Relaxed point defects in ZnAgInTe3 (I-42d)

Each is one defect in a periodic cell, named by the atoms that it adds and removes. Nearby atoms may have rearranged, and its site needn't be the most stable one. Unless it was free, the lattice is the bulk crystal's, which may come from another functional.

One interstitial In atom (Ag16In17Te48Zn16, charge +3), relaxed in r2SCAN:
97
Lattice="0 12.7199 0 12.7199 6.36 0 3.18 -3.18 -19.0754" pbc="T T T"
Zn 6.396 -0.051 -19.049
Zn 6.328 6.405 -19.046
Te 11.209 1.685 -17.678
Te 14.382 4.809 -17.697
Te 11.077 7.886 -17.693
Te 14.253 11.013 -17.683
Te 4.815 1.541 -17.595
Te 7.913 4.806 -17.598
Te 4.717 7.948 -17.576
Te 8.011 11.113 -17.583
Ag 3.182 -0.012 -16.012
Ag 3.074 6.345 -15.991
Ag 9.549 6.35 -16.012
Ag 9.651 12.717 -16.002
In 12.737 12.714 -15.951
In 6.365 3.173 -15.913
In 12.709 3.49 -15.94
In 12.746 9.216 -15.94
In 6.369 9.528 -15.918
Te 8.043 1.565 -14.327
Te 4.687 4.775 -14.322
Te 8.013 7.919 -14.327
Te 4.725 11.141 -14.33
Te 11.001 4.82 -14.232
Te 14.451 7.881 -14.235
Te 11.175 11.037 -14.224
Te 14.286 14.397 -14.216
In 6.359 6.34 -12.67
In 6.37 12.727 -12.67
Ag 3.232 3.184 -12.587
Ag 9.489 3.157 -12.591
In 12.727 6.352 -12.609
Ag 9.366 9.406 -12.479
Ag 3.373 9.658 -12.475
In 12.727 12.713 -12.356
Te 4.777 1.578 -10.979
Te 14.319 4.737 -10.97
Te 7.955 4.77 -10.984
Te 4.786 7.906 -10.954
Te 11.142 7.972 -10.97
Te 7.954 11.162 -10.966
Te 14.396 11.072 -10.904
Te 11.063 14.361 -10.908
Zn 3.205 -0.021 -9.517
Zn 6.37 3.173 -9.519
Zn 3.214 6.352 -9.451
Zn 9.529 6.366 -9.529
Zn 6.379 9.535 -9.511
Zn 12.724 9.529 -9.459
Zn 9.525 12.713 -9.466
Zn 12.73 15.905 -9.463
Te 1.61 1.558 -8.076
Te 4.793 4.754 -8.051
Te 11.121 4.794 -8.08
Te 1.601 7.933 -8.06
Te 7.96 7.943 -8.075
Te 4.785 11.121 -8.076
Te 11.128 11.132 -8.057
Te 7.941 14.305 -8.061
Ag 6.365 6.373 -6.47
Ag 12.718 6.36 -6.467
Ag 6.362 12.708 -6.462
Ag 12.736 12.701 -6.461
In 3.189 3.164 -6.38
In 9.542 3.188 -6.4
In 3.193 9.541 -6.381
In 9.542 9.531 -6.37
Te 4.766 1.491 -4.768
Te 1.603 4.831 -4.763
Te 7.96 4.851 -4.784
Te 4.772 7.866 -4.764
Te 11.136 7.865 -4.761
Te 1.601 11.207 -4.779
Te 7.951 11.196 -4.76
Te 11.125 14.226 -4.799
In 6.371 3.176 -3.224
In 6.344 9.545 -3.172
In 12.751 9.509 -3.174
In 12.729 15.877 -3.228
Ag 3.196 6.341 -3.073
Ag 9.549 6.335 -3.089
Ag 3.185 12.702 -3.071
Ag 9.554 12.723 -3.101
Te 4.768 4.716 -1.473
Te 7.952 7.923 -1.478
Te 1.623 7.98 -1.481
Te 11.145 11.136 -1.488
Te 7.917 14.276 -1.502
Te 11.184 17.495 -1.501
Te 1.615 1.576 -1.448
Te 4.76 11.122 -1.446
Zn 0.272 6.149 -0.225
Zn 6.111 6.549 -0.207
Zn 9.548 15.887 -0.245
Zn 9.55 9.53 -0.047
Zn 0.05 12.693 -0.038
Zn 6.328 12.723 -0.035

One interstitial In atom (Ag16In17Te48Zn16, charge +1), relaxed in r2SCAN:
97
Lattice="0 12.7199 0 12.7199 6.36 0 3.18 -3.18 -19.0754" pbc="T T T"
Te 7.974 4.763 -17.662
Te 14.314 4.781 -17.659
Te 11.067 7.897 -17.687
Te 4.802 7.995 -17.671
Te 14.285 11.112 -17.678
Te 4.766 1.579 -17.644
Te 11.114 1.611 -17.639
Te 7.944 11.12 -17.646
Ag 3.273 6.416 -16.085
Ag 9.505 12.738 -16.068
Ag 3.214 -0.041 -16.045
In 6.459 3.095 -16.006
In 12.677 3.247 -15.977
Ag 9.511 6.345 -16.011
In 12.596 9.467 -15.984
In 6.37 9.554 -15.923
Te 8.047 1.559 -14.292
Te 4.904 4.733 -14.303
Te 11.025 4.773 -14.306
Te 14.338 7.831 -14.33
Te 8.035 7.964 -14.315
Te 4.708 11.132 -14.303
In 14.541 11.129 -14.297
Te 10.976 11.169 -14.322
Te 14.329 14.411 -14.302
In 6.378 12.695 -12.676
Ag 9.515 3.199 -12.602
In 12.686 6.298 -12.633
In 6.427 6.423 -12.613
Ag 9.544 9.542 -12.592
Ag 3.201 9.563 -12.589
In 12.589 12.819 -12.616
Ag 3.242 3.068 -12.523
Te 7.973 4.784 -10.953
Te 14.319 4.755 -10.957
Te 11.119 7.943 -10.984
Te 4.76 7.96 -10.973
Te 7.959 11.12 -10.972
Te 4.816 1.541 -10.932
Te 14.284 11.155 -10.94
Te 11.061 14.373 -10.91
Zn 3.169 -0.011 -9.503
Zn 6.381 3.192 -9.501
Zn 3.196 6.37 -9.501
Zn 9.551 6.373 -9.502
Zn 6.366 9.541 -9.508
Zn 12.694 9.516 -9.504
Zn 9.506 12.711 -9.5
Zn 12.733 15.916 -9.476
Te 1.591 1.587 -8.077
Te 4.768 4.772 -8.072
Te 11.126 4.786 -8.053
Te 1.593 7.939 -8.063
Te 7.952 7.946 -8.068
Te 4.765 11.13 -8.068
Te 11.116 11.135 -8.075
Te 7.945 14.309 -8.054
Ag 6.359 6.362 -6.468
Ag 12.726 6.37 -6.46
Ag 6.35 12.718 -6.458
Ag 12.709 12.717 -6.466
In 3.173 3.186 -6.378
In 9.538 3.188 -6.37
In 3.181 9.541 -6.373
In 9.533 9.546 -6.374
Te 4.761 1.522 -4.771
Te 1.584 4.846 -4.768
Te 7.942 4.842 -4.766
Te 4.77 7.876 -4.771
Te 11.131 7.884 -4.774
Te 1.585 11.198 -4.77
Te 7.948 11.207 -4.763
Te 11.128 14.24 -4.771
In 6.352 3.18 -3.158
In 6.359 9.538 -3.164
In 12.718 9.54 -3.161
In 12.718 15.896 -3.161
Ag 3.183 6.358 -3.077
Ag 9.548 6.355 -3.088
Ag 3.172 12.722 -3.083
Ag 9.536 12.731 -3.074
Te 1.58 1.58 -1.473
Te 4.768 4.772 -1.465
Te 1.586 7.943 -1.468
Te 7.952 7.939 -1.485
Te 4.764 11.131 -1.481
Te 11.136 11.145 -1.473
Te 7.94 14.306 -1.461
Te 11.133 17.496 -1.474
Zn 9.55 9.531 -0.055
Zn 3.174 3.167 -0.032
Zn 0.018 6.352 -0.032
Zn 6.368 6.36 -0.041
Zn 12.703 6.37 -0.037
Zn 3.186 9.529 -0.035
Zn 6.335 12.725 -0.039
Zn 9.514 15.935 -0.037

Te in place of one Ag atom (Ag15In16Te49Zn16, charge +3), relaxed in r2SCAN:
96
Lattice="0 12.7199 0 12.7199 6.36 0 3.18 -3.18 -19.0754" pbc="T T T"
Te 11.11 1.578 -17.656
Te 14.322 4.786 -17.674
Te 4.753 7.947 -17.674
Te 4.765 1.58 -17.644
Te 7.961 4.769 -17.636
Te 11.108 7.957 -17.634
Te 7.971 11.143 -17.646
Te 14.316 11.136 -17.634
Ag 3.111 0.054 -16.074
In 12.647 3.271 -16.054
Ag 3.268 6.297 -16.081
In 6.365 3.173 -15.977
Ag 9.542 6.357 -16.036
In 6.429 9.454 -16.044
In 12.71 9.542 -15.975
Ag 9.542 12.723 -16.038
Te 4.816 11.274 -14.442
Te 14.278 14.166 -14.442
Te 8.011 1.571 -14.333
Te 4.698 4.736 -14.316
Te 11.027 4.741 -14.309
Te 8.056 7.972 -14.312
Te 14.383 7.977 -14.321
Te 11.066 11.142 -14.335
In 6.44 6.285 -12.789
In 12.643 6.435 -12.788
In 6.436 0.072 -12.58
Ag 3.179 3.173 -12.609
Ag 9.488 3.165 -12.61
Te 3.15 9.524 -12.6
Ag 9.587 9.552 -12.609
In 12.644 12.636 -12.582
Te 4.772 1.629 -10.974
Te 7.955 4.782 -10.977
Te 11.134 7.944 -10.978
Te 7.997 11.122 -10.982
Te 14.32 11.09 -10.975
Te 11.09 14.318 -10.988
Te 14.214 4.893 -10.875
Te 4.87 7.833 -10.879
Zn 6.377 3.191 -9.498
Zn 9.542 6.366 -9.53
Zn 12.716 9.526 -9.494
Zn 9.541 12.722 -9.487
Zn 3.293 0.08 -9.436
Zn 3.079 6.278 -9.437
Zn 6.437 9.636 -9.438
Zn 12.638 15.803 -9.434
Te 1.596 1.573 -8.062
Te 4.77 4.777 -8.061
Te 11.122 4.784 -8.072
Te 7.954 7.935 -8.072
Te 11.124 11.125 -8.072
Te 7.957 14.316 -8.069
Te 1.59 7.943 -8.044
Te 4.77 11.131 -8.039
Ag 6.374 12.738 -6.451
Ag 6.363 6.359 -6.444
Ag 12.714 6.359 -6.443
In 9.533 9.55 -6.352
Ag 12.699 12.709 -6.45
In 3.18 3.181 -6.342
In 9.541 3.182 -6.349
In 3.179 9.54 -6.319
Te 4.777 1.515 -4.761
Te 1.581 4.847 -4.764
Te 7.951 4.849 -4.76
Te 4.779 7.867 -4.755
Te 11.126 7.878 -4.768
Te 1.579 11.206 -4.752
Te 7.942 11.208 -4.758
Te 11.129 14.235 -4.761
In 12.711 9.543 -3.154
In 6.365 3.182 -3.15
Ag 3.178 6.354 -3.072
Ag 9.542 6.366 -3.071
In 6.364 9.54 -3.142
Ag 3.184 12.718 -3.072
Ag 9.54 12.722 -3.072
In 12.72 15.888 -3.144
Te 1.584 1.582 -1.474
Te 4.767 4.77 -1.462
Te 1.59 7.932 -1.459
Te 7.952 7.943 -1.457
Te 4.771 11.136 -1.463
Te 11.129 11.146 -1.464
Te 7.951 14.304 -1.463
Te 11.13 17.495 -1.47
Zn 12.714 6.365 -0.057
Zn 3.173 3.168 -0.039
Zn 6.345 6.368 -0.038
Zn 3.193 9.523 -0.039
Zn 9.518 9.573 -0.037
Zn 6.361 12.719 -0.035
Zn 12.716 12.718 -0.027
Zn 9.546 15.898 -0.038

Te in place of one Ag atom (Ag15In16Te49Zn16, charge +1), loosely relaxed in r2SCAN:
96
Lattice="0 12.7199 0 12.7199 6.36 0 3.18 -3.18 -19.0754" pbc="T T T"
Te 11.068 1.558 -17.684
Te 14.267 4.719 -17.654
Te 11.116 7.936 -17.654
Te 7.965 11.117 -17.656
Te 4.753 1.583 -17.648
Te 7.936 4.763 -17.649
Te 4.709 7.903 -17.646
Te 14.305 11.124 -17.643
Ag 3.037 0.055 -16.117
Ag 9.512 6.367 -16.054
In 12.673 3.092 -15.983
In 6.349 3.175 -15.955
Ag 3.047 6.414 -15.978
In 6.399 9.441 -16.044
In 12.695 9.541 -15.973
Ag 9.522 12.714 -16.017
Te 4.869 11.331 -14.519
Te 4.663 4.783 -14.363
Te 11.035 4.752 -14.374
Te 8.06 1.646 -14.326
Te 8.019 7.95 -14.308
Te 14.369 7.976 -14.316
Te 11.025 11.096 -14.334
Te 14.331 14.388 -14.275
In 6.4 6.267 -12.768
In 12.652 6.377 -12.797
In 12.703 12.715 -12.775
In 6.452 0.071 -12.648
Ag 3.203 3.194 -12.623
Ag 9.576 3.204 -12.599
Ag 9.559 9.514 -12.591
Te 3.793 10.048 -12.11
Te 4.765 1.602 -10.997
Te 7.963 4.759 -10.984
Te 11.135 7.918 -10.986
Te 7.983 11.117 -10.986
Te 14.276 11.114 -11.042
Te 11.103 14.257 -11.021
Te 14.18 4.91 -10.84
Te 4.968 7.776 -10.773
Zn 3.229 0.077 -9.453
Zn 6.36 3.172 -9.524
Zn 3.057 6.257 -9.489
Zn 9.546 6.346 -9.525
Zn 12.721 9.536 -9.536
Zn 9.536 12.716 -9.517
Zn 12.63 15.783 -9.501
Zn 6.484 9.584 -9.405
Te 11.121 4.747 -8.076
Te 4.752 4.764 -8.075
Te 1.589 7.938 -8.073
Te 4.768 11.126 -8.063
Te 11.127 11.126 -8.085
Te 7.948 14.302 -8.079
Te 1.593 1.62 -8.045
Te 8.026 7.933 -8.011
Ag 6.352 6.355 -6.474
Ag 12.71 6.357 -6.477
Ag 6.36 12.723 -6.462
Ag 12.703 12.712 -6.47
In 9.52 3.173 -6.367
In 3.178 9.541 -6.362
In 3.175 3.198 -6.338
In 9.591 9.552 -6.327
Te 4.768 1.513 -4.765
Te 7.932 4.837 -4.768
Te 1.568 4.853 -4.754
Te 4.772 7.873 -4.774
Te 1.573 11.196 -4.772
Te 7.946 11.199 -4.766
Te 11.122 14.233 -4.775
Te 11.156 7.863 -4.742
In 6.353 9.539 -3.151
In 12.705 15.892 -3.156
In 6.352 3.174 -3.145
Ag 9.533 6.349 -3.076
Ag 3.175 6.367 -3.08
In 12.729 9.534 -3.13
Ag 3.174 12.708 -3.08
Ag 9.549 12.706 -3.077
Te 1.585 1.564 -1.459
Te 4.747 4.765 -1.473
Te 1.57 7.932 -1.475
Te 7.931 7.929 -1.476
Te 4.757 11.125 -1.462
Te 11.121 11.118 -1.459
Te 7.944 14.287 -1.48
Te 11.119 17.48 -1.469
Zn 3.168 3.163 -0.026
Zn 6.331 6.359 -0.037
Zn 12.704 6.353 -0.029
Zn 3.157 9.521 -0.031
Zn 9.523 9.517 -0.03
Zn 6.367 12.707 -0.036
Zn 12.7 12.718 -0.027
Zn 9.524 15.882 -0.031

Ag in place of one Te atom (Ag17In16Te47Zn16, charge +1), relaxed in r2SCAN:
96
Lattice="0 12.7199 0 12.7199 6.36 0 3.18 -3.18 -19.0754" pbc="T T T"
Zn 3.204 3.158 -19.055
Zn 6.389 6.367 -19.058
Zn 12.72 12.714 -19.07
Zn 9.537 9.522 -19.043
Te 4.812 1.558 -17.598
Te 11.108 1.573 -17.614
Te 14.331 4.715 -17.628
Te 7.969 4.759 -17.611
Te 11.147 7.947 -17.601
Te 4.78 7.98 -17.604
Te 7.942 11.115 -17.576
Te 14.331 11.114 -17.625
Ag 3.006 0.13 -16.127
Ag 3.223 6.336 -16.056
Ag 9.517 6.393 -16.005
Ag 9.535 12.709 -15.974
In 6.388 3.174 -15.902
In 12.67 3.188 -15.939
In 12.76 9.524 -15.924
In 6.233 9.668 -15.84
Te 14.416 14.33 -14.383
Te 7.96 1.516 -14.269
Te 4.715 4.777 -14.308
Te 11.009 4.764 -14.309
Te 7.975 8.025 -14.339
Ag 4.432 11.135 -14.322
Te 11.123 11.134 -14.306
Te 14.408 7.932 -14.235
In 6.209 12.583 -12.776
In 12.666 6.347 -12.679
In 6.389 6.372 -12.706
In 12.765 12.743 -12.687
Ag 9.505 3.141 -12.608
Ag 3.22 3.214 -12.573
Ag 9.54 9.561 -12.627
Ag 3.02 9.425 -12.498
Te 4.769 1.565 -11.012
Te 7.968 4.785 -11.007
Te 14.332 4.826 -10.994
Te 4.8 7.977 -11.012
Te 11.115 7.966 -11
Te 7.925 11.142 -11.037
Te 14.332 11.148 -10.991
Te 11.145 14.315 -11.007
Zn 6.388 3.173 -9.562
Zn 9.532 12.725 -9.572
Zn 3.209 0.035 -9.506
Zn 3.198 6.378 -9.547
Zn 9.547 6.369 -9.537
Zn 12.726 9.544 -9.538
Zn 6.396 9.558 -9.528
Zn 12.744 15.894 -9.539
Te 1.59 1.592 -8.077
Te 4.779 4.769 -8.113
Te 11.145 4.778 -8.099
Te 1.605 7.94 -8.082
Te 7.957 7.941 -8.08
Te 4.775 11.132 -8.081
Te 11.112 11.136 -8.108
Te 7.969 14.306 -8.1
Ag 6.354 6.353 -6.473
Ag 12.721 6.359 -6.464
Ag 6.37 12.729 -6.475
Ag 12.7 12.719 -6.485
In 3.184 3.2 -6.392
In 9.558 3.184 -6.395
In 3.19 9.545 -6.377
In 9.541 9.547 -6.388
Te 4.773 1.528 -4.778
Te 1.579 4.847 -4.775
Te 7.959 4.837 -4.775
Te 4.783 7.88 -4.761
Te 11.134 7.885 -4.772
Te 1.586 11.193 -4.759
Te 7.955 11.206 -4.764
Te 11.128 14.234 -4.761
In 6.366 3.182 -3.151
Ag 3.173 6.365 -3.073
Ag 9.547 6.358 -3.074
In 6.376 9.541 -3.14
In 12.728 9.537 -3.15
Ag 3.19 12.719 -3.077
Ag 9.531 12.727 -3.051
In 12.727 15.884 -3.137
Te 1.596 1.582 -1.458
Te 4.772 4.779 -1.459
Te 11.13 17.483 -1.455
Te 1.602 7.947 -1.422
Te 7.965 7.941 -1.442
Te 4.783 11.139 -1.445
Te 11.149 11.141 -1.449
Te 7.929 14.301 -1.429
Zn 3.224 3.146 -0.008
Zn 6.368 6.35 -0.007
Zn 9.558 9.549 -0.002
Zn 0.034 12.681 -0.035

Ag in place of one Te atom (Ag17In16Te47Zn16, charge -1), relaxed in r2SCAN:
96
Lattice="0 12.7199 0 12.7199 6.36 0 3.18 -3.18 -19.0754" pbc="T T T"
Zn 3.207 3.133 -19.054
Zn 12.744 6.325 -19.07
Zn 12.733 12.675 -19.059
Zn 6.455 -0.092 -19.045
Zn 9.565 3.142 -19.049
Zn 9.553 9.522 -19.042
Te 4.806 7.799 -17.787
Te 14.341 4.664 -17.666
Te 11.122 1.531 -17.591
Te 4.837 1.55 -17.62
Te 7.984 4.711 -17.606
Te 11.156 7.91 -17.606
Te 7.931 11.009 -17.582
Te 14.345 11.087 -17.609
Ag 3.021 0.103 -16.189
Ag 3.248 6.346 -16.046
Ag 9.492 6.392 -15.981
Ag 9.443 12.699 -15.987
In 6.436 3.108 -15.862
In 12.699 3.17 -15.93
In 12.755 9.499 -15.912
In 5.895 9.683 -15.923
Te 7.902 8.058 -14.434
Te 14.455 14.345 -14.352
Te 11.028 4.746 -14.31
Te 4.739 4.758 -14.319
Te 14.442 7.912 -14.261
Ag 4.311 11.087 -14.32
Te 11.109 11.135 -14.325
Te 7.872 1.416 -14.199
In 6.432 6.402 -12.765
In 5.832 -0.177 -12.697
Ag 9.438 3.104 -12.667
In 12.682 6.351 -12.7
Ag 9.453 9.558 -12.678
In 12.755 12.753 -12.714
Ag 3.244 3.192 -12.576
Ag 3.006 9.437 -12.397
Te 7.905 11.211 -11.072
Te 7.972 4.801 -11.015
Te 4.838 7.969 -11.005
Te 11.099 7.997 -11.047
Te 14.333 11.165 -11.011
Te 11.132 14.329 -11.029
Te 14.309 4.873 -10.943
Te 4.782 1.722 -10.835
Zn 3.201 6.399 -9.566
Zn 9.557 6.381 -9.577
Zn 6.444 9.611 -9.574
Zn 12.708 9.571 -9.574
Zn 9.506 12.714 -9.613
Zn 12.712 15.915 -9.559
Zn 3.207 0.12 -9.488
Zn 6.382 3.283 -9.475
Te 1.539 1.619 -8.056
Te 11.126 4.786 -8.096
Te 1.6 7.969 -8.108
Te 7.974 7.956 -8.105
Te 4.768 11.148 -8.104
Te 11.116 11.16 -8.122
Te 7.972 14.324 -8.105
Te 4.758 4.858 -8.037
Ag 6.396 6.409 -6.451
Ag 6.375 12.726 -6.501
Ag 12.733 12.715 -6.512
In 3.182 3.197 -6.4
In 9.553 3.175 -6.405
Ag 12.703 6.348 -6.447
In 3.2 9.556 -6.406
In 9.561 9.553 -6.418
Te 4.777 1.519 -4.787
Te 1.573 4.825 -4.781
Te 7.952 4.82 -4.78
Te 4.781 7.899 -4.764
Te 11.12 7.889 -4.766
Te 1.592 11.184 -4.764
Te 7.966 11.197 -4.79
Te 11.147 14.229 -4.794
In 6.38 3.155 -3.144
Ag 3.223 6.295 -3.108
Ag 9.532 6.35 -3.083
In 6.393 9.543 -3.147
In 12.737 9.515 -3.138
Ag 3.208 12.7 -3.071
Ag 9.566 12.703 -3.083
In 12.736 15.86 -3.147
Te 1.603 1.562 -1.456
Te 4.799 4.744 -1.452
Te 1.594 7.846 -1.507
Te 4.805 11.106 -1.455
Te 7.964 14.269 -1.454
Te 11.107 17.45 -1.491
Te 7.957 7.921 -1.446
Te 11.143 11.111 -1.449
Zn 3.225 9.414 -0.073
Zn 0.056 12.596 -0.055

Ag in place of one Te atom (Ag17In16Te47Zn16, charge -3), loosely relaxed in r2SCAN:
96
Lattice="0 12.7199 0 12.7199 6.36 0 3.18 -3.18 -19.0754" pbc="T T T"
Zn 9.479 3.321 -19.062
Zn 15.873 3.202 -19.045
Zn 6.356 6.209 -19.012
Zn 12.688 12.703 -19.036
Ag 4.779 0.788 -18.786
Zn 15.789 9.074 -18.667
Zn 7.262 0.618 -18.065
Te 11.116 1.657 -17.633
Te 11.136 7.795 -17.567
Te 4.738 7.921 -17.614
Te 8.133 10.876 -17.574
Te 14.264 11.076 -17.611
Te 7.758 4.556 -17.521
Te 14.434 4.883 -17.519
Ag 3.257 0.957 -16.523
In 5.829 2.288 -16.396
Ag 9.418 12.826 -16.053
Ag 9.325 6.282 -16.018
In 12.759 3.223 -15.949
Ag 3.245 6.203 -15.944
In 6.305 9.531 -15.9
In 12.642 9.546 -15.911
Te 4.661 11.392 -14.551
Te 4.9 4.539 -14.498
Te 14.427 14.307 -14.355
Te 8.001 1.657 -14.276
Te 11.03 4.767 -14.332
Te 7.95 7.959 -14.26
Te 14.373 8.002 -14.311
Te 11.027 11.218 -14.333
In 6.154 6.299 -12.777
Ag 3.283 9.686 -12.805
In 6.409 12.732 -12.756
Ag 3.256 3.302 -12.685
In 12.711 6.357 -12.745
Ag 9.542 9.576 -12.653
In 12.753 12.738 -12.72
Ag 9.531 3.201 -12.573
Te 14.342 4.776 -11.057
Te 4.763 1.585 -11.026
Te 7.905 4.818 -11.013
Te 4.713 8.045 -11.017
Te 11.117 7.957 -11.022
Te 7.928 11.119 -10.992
Te 14.332 11.143 -11.006
Te 11.149 14.307 -10.998
Zn 3.176 0.012 -9.572
Zn 6.355 3.189 -9.577
Zn 3.167 6.429 -9.569
Zn 9.511 6.36 -9.574
Zn 12.716 9.546 -9.563
Zn 9.524 12.717 -9.571
Zn 12.762 15.898 -9.574
Zn 6.314 9.56 -9.541
Te 1.586 1.587 -8.088
Te 4.744 4.793 -8.108
Te 11.168 4.795 -8.142
Te 7.92 7.945 -8.098
Te 1.58 7.957 -8.054
Te 4.724 11.146 -8.065
Te 11.112 11.134 -8.091
Te 7.961 14.317 -8.102
Ag 6.325 6.369 -6.452
Ag 6.319 12.766 -6.493
In 3.166 3.205 -6.386
In 9.602 3.193 -6.438
Ag 12.757 6.313 -6.446
In 9.509 9.534 -6.402
Ag 12.722 12.691 -6.444
In 3.162 9.556 -6.326
Te 4.76 1.552 -4.753
Te 7.988 4.822 -4.831
Te 11.114 7.865 -4.809
Te 7.869 11.17 -4.811
Te 11.15 14.268 -4.765
Te 1.568 4.808 -4.715
Te 4.715 7.829 -4.709
Te 1.577 11.183 -4.66
Ag 9.46 12.757 -3.172
In 6.389 3.223 -3.136
Ag 9.548 6.331 -3.081
In 6.332 9.512 -3.12
In 12.651 9.494 -3.098
Ag 3.166 12.797 -2.988
In 12.758 15.814 -2.994
Ag 3.1 6.358 -2.93
Te 7.971 7.942 -1.458
Te 10.988 11.142 -1.547
Te 1.547 1.658 -1.358
Te 4.848 4.779 -1.419
Te 4.724 11.075 -1.435
Te 7.929 14.274 -1.444
Te 11.102 17.485 -1.407
Te 1.458 7.778 -1.246
Zn 9.598 9.487 -0.003
Zn 6.468 12.525 -0.026

Ag in place of one Te atom (Ag17In16Te47Zn16, charge -2, atomic moments summing to 0.6 μB), relaxed in r2SCAN:
96
Lattice="0 12.7199 0 12.7199 6.36 0 3.18 -3.18 -19.0754" pbc="T T T"
Zn 12.784 6.316 -19.068
Zn 15.887 3.228 -19.042
Zn 6.346 6.234 -19.029
Zn 12.687 12.719 -19.042
Ag 4.83 0.812 -18.656
Zn 15.768 9.092 -18.653
Zn 7.356 0.555 -18.121
Te 11.118 1.67 -17.631
Te 11.134 7.805 -17.57
Te 4.734 7.93 -17.621
Te 14.245 11.089 -17.609
Te 7.79 4.594 -17.548
Te 14.432 4.889 -17.513
Te 8.153 10.851 -17.532
Ag 3.217 1.008 -16.509
In 5.999 2.343 -16.485
Ag 3.222 6.231 -15.968
Ag 9.351 6.298 -16.01
Ag 9.436 12.831 -16.045
In 12.767 3.225 -15.941
In 6.267 9.537 -15.885
In 12.621 9.562 -15.91
Te 4.627 -1.319 -14.545
Te 4.847 4.517 -14.542
Te 7.957 1.641 -14.296
Te 11.03 4.762 -14.331
Te 7.927 7.945 -14.271
Te 14.349 8.018 -14.3
Te 11.005 11.209 -14.315
Te 14.416 14.3 -14.343
In 6.199 6.223 -12.811
Ag 3.276 9.673 -12.793
Ag 3.254 3.287 -12.667
In 12.714 6.337 -12.737
In 6.378 12.715 -12.742
In 12.741 12.728 -12.711
Ag 9.523 3.175 -12.605
Ag 9.518 9.555 -12.644
Te 4.728 7.981 -11.073
Te 4.754 1.579 -11.018
Te 7.913 4.787 -11.017
Te 14.337 4.761 -11.049
Te 11.12 7.946 -11.031
Te 7.916 11.113 -10.992
Te 14.327 11.139 -11.002
Te 11.134 14.304 -11.002
Zn 3.168 0.003 -9.567
Zn 6.347 3.178 -9.568
Zn 3.168 6.423 -9.572
Zn 9.519 6.353 -9.577
Zn 6.316 9.509 -9.564
Zn 12.716 9.534 -9.563
Zn 9.517 12.716 -9.569
Zn 12.743 15.9 -9.568
Te 1.58 1.576 -8.081
Te 4.744 4.79 -8.109
Te 11.145 4.783 -8.121
Te 7.93 7.928 -8.099
Te 1.582 7.962 -8.06
Te 4.73 11.119 -8.085
Te 11.112 11.131 -8.1
Te 7.95 14.31 -8.091
Ag 6.328 6.361 -6.457
Ag 6.307 12.746 -6.495
Ag 12.726 12.69 -6.461
In 3.158 3.209 -6.391
In 9.573 3.187 -6.415
Ag 12.751 6.3 -6.442
In 9.516 9.534 -6.406
In 3.157 9.562 -6.33
Te 4.746 1.546 -4.756
Te 7.967 4.824 -4.8
Te 11.12 7.869 -4.801
Te 7.886 11.179 -4.811
Te 11.156 14.265 -4.769
Te 1.57 4.817 -4.72
Te 4.721 7.842 -4.721
Te 1.576 11.184 -4.647
Ag 9.475 12.758 -3.162
In 6.376 3.194 -3.134
Ag 9.554 6.335 -3.077
In 6.332 9.529 -3.132
In 12.659 9.507 -3.097
Ag 3.092 6.385 -2.952
Ag 3.15 12.831 -2.966
In 12.745 15.815 -3
Te 7.985 7.969 -1.472
Te 11.005 11.15 -1.526
Te 4.867 4.813 -1.433
Te 4.721 11.089 -1.443
Te 7.931 14.28 -1.442
Te 11.119 17.499 -1.407
Te 1.565 1.728 -1.307
Te 1.453 7.787 -1.242
Zn 6.34 6.518 0.001
Zn 6.471 12.525 -0.034
